Relaxed point defects in Gd3GaO6 (Cmc21)

Each is one defect in a periodic cell, named by the atoms that it adds and removes. Nearby atoms may have rearranged, and its site needn't be the most stable one. Unless it was free, the lattice is the bulk crystal's, which may come from another functional.

One O vacancy (Ga8Gd24O47), relaxed in r2SCAN:
79
Lattice="-8.9835 0 5.4773 17.9671 0 0 0 11.2643 0" pbc="T T T"
Gd 0 1.184 0.013
Gd 2.766 10.098 0.241
Gd 6.228 10.08 0.242
Gd 11.739 10.08 0.242
Gd 15.201 10.098 0.241
Gd 1.721 4.43 0.271
Gd 7.21 4.38 0.27
Gd 10.757 4.38 0.27
Gd 16.246 4.43 0.271
Ga 4.481 2.158 0.43
Ga 13.486 2.158 0.43
Ga 0 7.818 0.393
Ga 8.984 7.764 0.397
O 8.984 6.014 1.038
O 4.491 0.448 1.17
O 13.476 0.448 1.17
O 0 6.118 1.158
O -1.404 8.607 1.345
O 1.404 8.607 1.345
O 7.584 8.562 1.342
O 10.383 8.562 1.342
O 4.494 8.835 1.342
O 13.473 8.835 1.342
O 5.874 2.946 1.4
O 12.093 2.946 1.4
O 3.087 2.957 1.376
O 14.88 2.957 1.376
O 0 3.193 1.359
O 8.984 3.19 1.354
O -1.436 0.172 1.499
O 1.436 0.172 1.499
O 7.539 0.166 1.496
O 10.428 0.166 1.496
O 3.075 5.804 1.487
O 5.917 5.788 1.509
O 12.05 5.788 1.509
O 14.892 5.804 1.487
Gd 0 10.11 2.719
Gd 8.984 10.107 2.727
Gd -4.483 4.468 2.753
Gd 4.483 4.468 2.753
Gd -1.798 6.887 2.924
Gd 1.798 6.887 2.924
Gd -2.715 1.23 2.996
Gd 2.715 1.23 2.996
Gd 6.219 1.183 2.99
Gd 11.748 1.183 2.99
Gd 7.238 6.813 2.984
Gd 10.729 6.813 2.984
Ga 8.984 3.462 3.169
Ga 0 3.743 3.226
Ga -4.516 9.116 3.157
Ga 4.516 9.116 3.157
O 8.984 5.191 3.88
O -4.51 10.818 3.918
O 4.51 10.818 3.918
O 0 7.942 4.039
O -4.483 2.431 4.093
O 4.483 2.431 4.093
O -1.392 2.673 4.142
O 1.392 2.673 4.142
O 7.574 2.684 4.115
O 10.394 2.684 4.115
O 8.984 8.06 4.052
O -5.905 8.307 4.106
O -3.103 8.329 4.093
O 3.103 8.329 4.093
O 5.905 8.307 4.106
O -5.922 5.461 4.246
O -3.02 5.48 4.237
O 3.02 5.48 4.237
O 5.922 5.461 4.246
O -1.431 11.074 4.229
O 1.431 11.074 4.229
O 7.55 11.097 4.236
O 10.417 11.097 4.236
Gd 0 1.179 5.446
Gd -4.478 6.795 5.471
Gd 4.478 6.795 5.471
